Relaxed structures: amorphous Hf47Si31Zr22 oxynitride with 33% N

A learned potential made each cell by melting and quenching, and DFT then relaxed it at 0 K.

A cell of the glass, with its volume free (Hf17N20O42Si11Zr8), relaxed in r2SCAN+rVV10:
98
Lattice="10.6614 0 0 0 10.6614 0 0 0 10.6614" pbc="T T T"
O 7.494 7.112 0.361
Zr 0.362 7.741 0.352
N 5.925 1.182 0.516
O 10.11 5.939 0.458
O 6.947 3.707 0.642
Zr 0.737 1.151 0.662
N 4.659 9.415 0.726
O 2.27 10.487 0.836
Zr 8.156 5.302 0.933
Hf 0.796 4.421 0.96
Hf 7.979 0.33 1.115
Hf 6.275 8.307 1.547
O 4.142 3.887 1.638
Hf 3.87 5.875 1.599
O 9.942 0.421 1.808
O 1.601 2.581 1.76
O 9.632 3.855 1.779
Hf 5.67 2.71 2.017
O 3.056 7.631 2.074
N 8.023 9.228 2.124
N 0.452 8.336 2.32
O 2.054 5.081 2.423
O 5.629 6.576 2.501
Zr 4.106 10.516 2.571
O 7.318 1.378 2.783
O 7.985 5.604 2.858
Si 1.965 8.192 3.075
N 4.167 1.842 3.346
Hf 2.665 3.362 3.333
N 5.582 9.434 3.365
Hf 9.61 9.387 3.361
O 2.55 9.674 3.597
N 6.52 3.552 3.835
Hf 9.346 4.213 3.757
O 10.615 5.669 3.814
O 0.572 3.039 4.147
O 4.301 5.001 4.177
Si 7.255 2.046 4.294
Hf 6.383 5.821 4.303
O 0.209 10.543 4.532
N 1.898 7.429 4.645
Si 6.662 9.233 4.633
O 8.825 2.318 4.747
O 7.998 10.218 4.798
Si 0.302 6.808 4.872
N 9.844 8.021 5.01
N 7.196 7.66 5.091
O 8.272 4.996 5.324
Zr 0.006 1.592 5.372
Zr 4.997 3.216 5.384
N 2.816 3.727 5.53
N 6.315 1.586 5.64
O 4.7 7.051 5.565
Hf 1.971 9.518 5.65
O 2.134 0.97 5.83
Hf 3.035 5.889 5.782
Si 8.572 7.912 6.136
O 5.925 9.63 6.159
O 0.686 5.937 6.283
O 5.896 4.783 6.449
Si 2.401 2.464 6.562
Si 5.011 8.216 6.699
N 3.599 9.194 6.733
Hf 7.553 0.422 6.885
O 0.795 9.008 7.127
O 9.584 0.873 7.165
O 0.915 2.587 7.203
O 3.845 2.193 7.251
Hf 7.83 4.736 7.25
Hf 4.494 0.291 7.431
N 8.903 6.694 7.357
N 8.36 9.161 7.391
Si 10.398 5.945 7.635
O 7.983 2.795 7.924
N 3.186 6.087 7.885
O 9.881 4.446 8.019
N 5.837 7.631 8.049
Hf 10.183 9.767 8.285
N 6.277 0.607 8.504
Zr 9.997 2.405 8.677
Zr 5.107 5.654 8.76
O 0.634 6.6 8.796
O 5.352 3.675 8.959
O 7.297 5.58 9.047
Hf 7.627 7.744 9.004
Si 2.264 6.673 9.186
N 3.943 10.503 9.296
O 0.373 0.607 9.362
Hf 6.712 2.448 9.589
N 2.183 8.236 9.942
O 9.638 8.647 9.881
Si 5.522 10.504 10.108
O 8.676 1.599 10.163
O 0.519 3.032 10.187
O 6.946 9.545 10.324
O 4.738 6.338 10.548
Si 3.182 9.514 10.456
O 2.142 5.707 10.581

A cell of the glass, with its volume free (Hf18N22O43Si12Zr8), relaxed in r2SCAN+rVV10:
103
Lattice="11.0436 0 0 0 11.0436 0 0 0 11.0436" pbc="T T T"
O 9.137 6.603 0.218
O 0.744 7.035 0.447
Hf 0.333 2.868 0.46
Si 10.597 5.968 0.824
O 4.953 9.176 0.782
N 2.13 4.514 0.868
O 4.479 3.182 0.956
Zr 2.882 6.496 1.129
O 8.809 9.306 1.171
Si 7.978 3.495 1.312
Hf 1.342 9.193 1.381
O 5.273 0.538 1.782
O 9.509 3.107 1.777
N 7.493 4.966 2.012
Si 4.564 10.169 1.993
O 7.231 2.274 2.2
Hf 8.323 6.928 2.179
N 2.81 10.409 2.164
N 0.824 2.755 2.405
N 0.001 10.413 2.381
N 10.289 5.774 2.459
Hf 5.19 2.281 2.572
Si 9.514 9.705 2.604
N 1.967 7.763 2.738
O 3.793 5.504 2.825
Hf 1.364 0.815 2.909
O 6.716 7.836 2.908
Hf 2.357 3.979 2.978
O 9.739 8.193 3.257
O 3.24 2.181 3.356
O 8.408 10.559 3.4
O 4.938 9.688 3.548
Hf 10.371 3.823 3.554
Si 7.255 4.645 3.678
Hf 8.516 1.44 3.847
Hf 0.37 7.053 3.925
N 5.718 4.016 4.082
N 1.036 4.997 4.205
Zr 2.897 9.242 4.207
N 10.496 1.571 4.253
Si 4.52 5.247 4.331
N 8.347 3.564 4.424
N 7.702 6.142 4.464
Si 6.452 7.353 4.45
O 5.193 1.229 4.663
N 1.919 0.212 4.857
N 4.919 6.771 4.927
O 3.429 4.309 5.137
N 1.55 8.259 5.391
Hf 5.872 10.417 5.434
O 7.51 1.046 5.476
Si 0.567 1.27 5.467
Hf 3.363 1.751 5.505
O 6.708 8.523 5.606
O 10.349 6.663 5.711
N 1.503 2.677 5.785
O 10.375 4.059 5.791
Si 0.969 4.301 5.819
Zr 6.503 2.767 6.067
Hf 8.754 5.249 6.092
N 4.032 9.725 6.073
O 8.957 9.616 6.649
O 0.13 0.291 6.669
O 4.592 2.737 6.841
O 7.175 4.356 6.86
Hf 0.805 7.161 6.957
Zr 4.396 7.629 7.047
N 1.614 5.213 7.068
Zr 2.11 10.049 7.115
O 2.757 1.007 7.433
Hf 3.405 4.299 7.511
Si 10.15 10.296 7.462
O 6.534 10.569 7.454
O 4.597 5.699 7.633
O 8.392 6.577 7.748
Zr 7.59 8.556 7.778
N 0.285 9.143 7.874
N 2.651 8.01 8.081
O 6.903 1.952 8.151
O 9.411 3.961 8.467
N 5.601 8.311 8.543
O 9.658 0.301 8.607
Si 6.377 0.497 8.796
O 10.999 6.692 8.902
Zr 8.669 2.245 9.303
Hf 9.35 5.731 9.332
O 2.446 10.278 9.308
Hf 3.076 1.168 9.401
O 8.605 8.929 9.403
N 4.877 0.263 9.529
O 3.388 3.432 9.486
Hf 1.115 8.287 9.588
Zr 4.336 9.245 9.863
O 7.523 0.415 9.996
Hf 9.281 10.403 10.528
O 7.854 3.438 10.746
O 0.151 9.632 10.73
O 9.932 1.522 10.768
O 10.637 4.692 10.825
O 1.765 1.662 10.867
O 4.197 5.647 10.872
Si 3.585 4.132 11.004
O 2.711 8.285 10.98

A cell of the glass, with its volume free (Hf17N20O42Si11Zr8), relaxed in r2SCAN+rVV10:
98
Lattice="10.6245 0 0 0 10.6245 0 0 0 10.6245" pbc="T T T"
Hf 4.578 5.212 0.142
O 7.725 9.74 0.068
Si 2.508 2.882 0.165
O 6.379 6.138 0.631
Zr 6.414 8.187 0.625
Zr 3.281 8.584 0.567
Hf 0.773 0.548 0.657
O 9.528 1.444 0.827
Si 4.991 1.79 0.767
O 0.224 4.646 0.871
N 5.194 3.489 1.134
O 1.32 7.024 1.316
Hf 7.231 3.149 1.524
O 2.516 3.409 1.677
O 10.483 9.533 1.685
O 4.846 8.013 1.826
Zr 8.641 10.458 1.856
O 3.677 5.559 2.034
O 1.764 1.064 2.168
N 4.631 1.332 2.424
O 7.357 8.836 2.408
O 7.38 1.317 2.457
O 8.589 4.104 2.511
Hf 1.537 5.102 2.45
N 2.667 9.112 2.657
Hf 4.195 3.638 3.138
Hf 0.914 8.276 3.114
Hf 3.109 0.334 3.448
Hf 4.189 7.081 3.503
O 6.272 3.458 3.588
O 10.562 5.28 3.584
O 6.497 6.716 3.775
Si 9.432 4.17 3.858
O 2.16 6.684 3.864
Si 7.424 8.042 3.854
O 9.239 10.597 3.908
Zr 6.173 1.432 4.144
O 9.023 7.819 4.092
N 2.21 3.781 4.156
N 10.141 2.621 4.27
N 4.524 5.252 4.522
O 4.849 10.568 4.79
Si 9.296 1.264 4.906
Si 1.158 2.665 4.924
N 1.8 1.049 5.012
O 4.488 2.368 5.066
O 8.537 4.741 5.14
O 4.376 8.159 5.137
N 0.712 8.972 5.148
N 6.993 9.011 5.202
Hf 6.428 5.168 5.305
O 7.782 1.602 5.359
Hf 2.849 5.188 5.679
Si 5.374 9.307 5.717
Zr 9.044 8.958 5.848
Si 1.087 10.476 5.959
O 0.954 5.784 6.108
N 10.067 0.468 6.359
O 0.697 3.262 6.44
Si 4.649 2.809 6.648
O 6.13 3.559 6.628
O 5.987 6.445 6.74
Hf 1.184 7.658 6.753
Zr 9.754 5.282 6.891
N 9.678 7.37 6.986
N 3.448 3.89 7.083
O 3.07 6.86 7.086
N 5.029 9.472 7.428
N 1.837 9.75 7.373
O 8.033 10.242 7.743
O 5.095 1.655 7.806
O 8.018 4.798 7.847
Si 9.333 0.588 7.933
O 2.43 1.557 7.904
Hf 4.83 7.426 7.984
Hf 1.771 3.377 8.146
Hf 3.565 0.157 8.54
O 8.904 2.037 8.53
Zr 6.842 3.08 8.672
N 0.065 4.741 8.814
O 0.911 7.877 8.934
Si 1.064 9.509 8.866
O 10.331 10.431 9.026
O 5.693 4.755 9.114
O 6.587 7.697 9.169
Hf 6.531 10.356 9.207
Hf 7.548 5.868 9.505
O 2.942 4.183 9.871
O 3.841 6.998 9.91
N 1.113 2.284 10.09
N 2.109 9.985 10.085
Zr 0.231 6.336 10.245
N 4.879 9.59 10.232
N 6.318 1.55 10.285
Hf 9.922 3.311 10.252
N 7.94 3.913 10.341
O 9.025 6.868 10.435
O 3.611 1.66 10.48

A cell of the glass, with its volume free (Hf16N20O40Si11Zr8), relaxed in r2SCAN+rVV10:
95
Lattice="10.5301 0 0 0 10.5301 0 0 0 10.5301" pbc="T T T"
O 10.129 5.807 0.03
Si 3.217 0.53 0.077
N 0.179 2.537 0.051
N 2.805 7.462 0.091
O 7.976 8.196 0.116
N 1.741 10.166 0.124
O 7.242 4.577 0.257
O 5.891 1.794 0.532
N 3.066 2.041 0.795
O 4.364 10.127 0.864
Zr 1.217 6.309 1.074
N 2.185 4.631 1.273
O 8.511 2.287 1.433
Si 8.463 8.783 1.548
Hf 4.023 8.177 1.586
Si 1.104 9.684 1.631
O 4.915 4.206 1.675
O 7.543 10.236 1.672
N 10.188 8.891 1.864
Zr 10.5 2.088 2.099
Hf 5.704 0.641 2.251
O 9.675 4.19 2.266
Hf 3.173 3.208 2.494
O 2.357 8.833 2.51
O 1.247 0.475 2.647
O 4.654 6.59 2.554
N 8.098 7.848 2.884
Si 5.295 5.14 2.998
O 5.27 9.228 3.011
O 0.521 6.266 3.124
O 6.519 2.199 3.223
N 1.269 3.332 3.427
N 6.934 5.208 3.432
N 4.106 1.333 3.523
Si 0.153 4.709 3.519
Hf 8.117 3.414 3.659
O 9.501 1.753 3.977
Si 7.402 6.772 3.969
Zr 9.9 8.02 4.037
N 4.374 4.179 4.137
Hf 2.781 10.457 4.062
Si 5.698 9.014 4.598
N 9.781 4.303 4.9
O 6.619 10.368 4.897
Hf 5.429 2.279 5.018
O 2.664 6.031 4.97
N 6.209 7.483 5.039
N 9.827 9.788 5.125
N 8.628 6.905 5.21
O 1.63 8.827 5.214
O 4.2 9.276 5.3
Hf 0.62 2.784 5.393
N 1.728 0.908 5.493
Si 3.522 4.749 5.545
Hf 8.412 0.678 5.603
N 7.37 2.645 5.569
Si 0.745 10.082 5.913
O 2.358 3.667 6.125
Hf 3.023 7.617 6.12
O 4.726 3.656 6.511
Si 7.45 7.147 6.484
O 4.829 1.02 6.665
O 9.742 2.107 6.743
O 4.177 5.808 6.827
O 6.859 5.577 6.906
Zr 8.177 3.553 7.327
O 6.704 8.421 7.384
O 8.534 0.011 7.463
Zr 3.317 2.187 7.507
Si 5.494 4.884 7.567
N 1.656 7.187 7.578
O 0.772 10.139 7.566
O 8.732 7.196 7.714
Hf 5.232 9.857 7.859
N 3.785 8.428 8.051
O 1.49 2.25 8.307
O 6.337 3.613 8.28
O 9.51 4.61 8.409
Hf 10.495 6.384 8.495
Zr 10.189 1.338 8.718
Zr 8.37 8.923 8.817
Hf 3.299 6.463 8.898
Hf 1.793 8.995 8.896
O 3.627 0.475 8.976
O 3.809 3.324 9.034
N 8.404 2.4 9.121
O 5.114 5.555 9.081
O 1.712 5.24 9.175
O 6.564 10.221 9.294
O 10.498 8.204 9.355
O 9.331 10.49 9.966
Hf 1.968 3.41 10.119
Zr 5.594 3.709 10.331
Hf 7.696 1.031 10.466
Hf 9.101 3.99 10.519

A cell of the glass, with its volume free (Hf18N22O43Si12Zr8), relaxed in r2SCAN+rVV10:
103
Lattice="10.759 0 0 0 10.759 0 0 0 10.759" pbc="T T T"
Hf 2.763 2.383 0.003
Si 5.406 3.728 0.047
O 7.139 9.565 0.148
O 9.41 4.458 0.238
O 8.727 7.563 0.305
O 0.527 6.252 0.461
Hf 2.523 9.922 0.451
O 9.759 10.055 0.597
N 1.402 0.919 0.729
Hf 4.273 6.697 0.682
Si 8.024 4.114 1.028
O 4.993 2.421 1.053
O 4.745 4.757 1.153
Hf 9.727 6.409 1.603
Zr 9.506 0.98 1.72
O 8.018 2.605 1.775
O 2.485 3.114 1.85
O 5.231 10.471 1.826
Hf 6.344 1.486 2.226
Hf 6.76 9.079 2.345
N 8.077 5.134 2.377
O 2.882 6.207 2.371
N 7.839 0.114 2.646
N 5.305 7.436 2.559
N 2.453 9.508 2.563
O 10.563 2.446 2.749
Hf 1.568 1.456 2.757
O 0.041 5.014 2.928
N 10.729 7.793 2.862
O 8.119 7.741 3.021
O 0.12 10.602 2.959
Hf 4.11 3.506 3.094
O 3.59 1.319 3.345
Si 0.908 9.178 3.251
Si 4.075 6.602 3.441
Hf 4.125 10.202 3.602
Hf 6.871 6.099 3.793
N 5.911 2.504 3.884
Hf 9.391 3.818 3.86
Zr 1.092 6.293 4.029
N 4.925 5.245 4.066
N 6.078 9.688 4.334
O 8.895 1.899 4.644
N 2.897 3.534 4.747
Zr 9.383 8.172 4.7
N 3.124 7.003 4.78
Zr 7.55 0.335 4.864
O 1.39 1.164 4.858
O 7.528 4.38 4.932
N 0.99 8.632 4.934
O 9.783 6.182 4.978
O 9.356 10.195 5.151
O 7.21 7.37 5.325
Si 6.44 3.228 5.36
O 3.738 9.431 5.482
Si 2.515 8.36 5.617
Si 2.437 2.191 5.669
O 10.184 3.684 5.664
Zr 3.544 5.193 5.985
O 1.37 5.65 6.049
Zr 10.356 1.379 6.068
N 6.647 1.857 6.348
Hf 5.87 8.606 6.33
O 3.67 1.458 6.457
O 5.433 4.009 6.515
O 1.278 2.454 6.802
Hf 10.226 5.355 6.911
O 9.566 8.062 6.861
N 7.46 10.15 6.922
N 4.852 6.758 7.008
O 2.33 8.111 7.231
O 0.286 10.681 7.469
Si 7.36 0.973 7.634
O 2.994 3.921 7.594
Hf 4.857 2.401 7.699
Si 8.357 8.881 7.722
O 8.88 1.649 7.823
O 8.32 4.946 7.894
N 7.127 7.829 8.016
Hf 0.506 8.67 8.017
Hf 6.486 5.995 8.162
O 4.881 9.399 8.161
Si 1.531 3.359 8.263
N 10.685 3.896 8.295
O 0.498 6.522 8.57
Zr 3.924 7.659 8.647
N 6.217 1.164 8.867
N 9.294 9.437 9.011
O 1.678 1.921 9.102
Hf 8.996 3.442 9.213
Zr 0.1 0.419 9.582
O 4.443 3.276 9.564
N 5.301 6.391 9.742
N 1.3 9.404 9.723
O 1.835 4.272 9.829
Si 1.278 5.856 9.896
Hf 5.453 10.291 9.868
O 2.685 6.693 10.05
O 3.784 0.562 10.322
N 7.003 3.944 10.435
O 9.545 1.766 10.453
Si 8.722 9.078 10.555
O 4.187 8.707 10.672

A cell of the glass, with its volume free (Hf17N20O42Si11Zr8), relaxed in r2SCAN+rVV10:
98
Lattice="10.7781 0 0 0 10.7781 0 0 0 10.7781" pbc="T T T"
Hf 8.601 2.995 0.039
N 1.354 6.448 0.122
O 6.082 7.562 0.278
O 7.324 4.351 0.552
Hf 2.033 8.392 0.66
N 9.822 6.457 1.138
Si 0.857 0.562 1.28
O 8.414 1.393 1.257
Hf 5.919 5.506 1.267
N 8.304 9.024 1.303
N 0.448 9.69 1.262
O 3.636 9.373 1.405
Hf 0.72 4.931 1.485
O 2.509 1.004 1.582
O 9.944 3.63 1.569
Si 6.753 8.31 1.605
Si 8.886 7.411 2.091
O 4.196 6.604 2.218
N 7.277 6.9 2.511
O 5.841 9.253 2.509
N 2.386 4.205 2.603
N 0.127 1.296 2.675
O 2.088 7.916 2.666
Hf 9.67 9.998 2.806
N 5.174 4.399 2.927
Zr 2.105 2.271 3.144
Zr 9.165 2.297 3.094
Si 3.675 5.257 3.094
Hf 4.108 8.443 3.237
O 0.529 5.835 3.386
N 9.505 8.009 3.584
O 8.412 0.493 3.789
O 3.983 2.207 4.043
O 6.633 2.272 4.134
Si 5.334 3.24 4.104
Hf 0.901 7.906 4.203
O 0.4 9.86 4.31
O 3.363 5.926 4.547
N 9.698 3.948 4.61
O 5.517 7.536 4.634
Hf 7.554 7.369 4.726
Si 0.221 5.063 4.777
O 4.771 10.234 4.775
O 1.621 1.712 5.046
Hf 6.61 0.424 5.221
N 2.888 8.478 5.182
O 7.391 9.367 5.44
N 7.369 5.49 5.474
O 4.901 3.785 5.64
O 1.486 4.344 5.556
O 0.345 6.54 5.66
Si 8.558 4.359 5.855
Si 3.746 9.726 5.984
Hf 0.594 0.122 6.067
Zr 3.364 2.092 6.083
Zr 4.212 6.991 6.055
O 9.465 0.651 6.264
O 2.754 0.092 6.559
O 5.062 1.214 6.566
O 8.712 7.592 6.695
N 7.763 3.235 6.861
O 9.596 5.06 7.005
Hf 6.134 4.558 7.076
Si 2.005 4.698 7.053
O 7.165 0.479 7.233
O 4.535 8.905 7.185
N 0.097 9.213 7.199
Zr 8.501 9.571 7.257
O 3.313 5.62 7.352
Hf 10.463 7.228 7.48
O 2.477 3.211 7.551
O 5.676 6.565 7.71
O 0.714 1.086 7.93
Hf 8.854 1.78 7.912
N 0.997 5.352 8.21
O 5.294 3.408 8.401
Si 10.218 4.694 8.473
Hf 5.622 1.468 8.572
O 7.357 8.857 8.857
N 9.167 10.672 9.024
N 9.975 3.203 9.126
Zr 5.472 8.178 9.053
Hf 0.349 10.236 9.224
O 9.62 6.014 9.296
Hf 1.512 2.426 9.382
O 3.501 1.62 9.464
N 7.433 1.812 9.538
O 10.703 8.172 9.554
Zr 2.954 5.629 9.71
O 3.577 7.535 9.802
O 2.327 9.803 9.91
N 5.54 10.483 9.926
Zr 7.687 10.589 10.389
N 0.573 1.155 10.541
Si 10.497 6.844 10.471
O 1.759 3.962 10.627
O 4.522 5.073 10.705
Hf 3.727 0.104 10.776
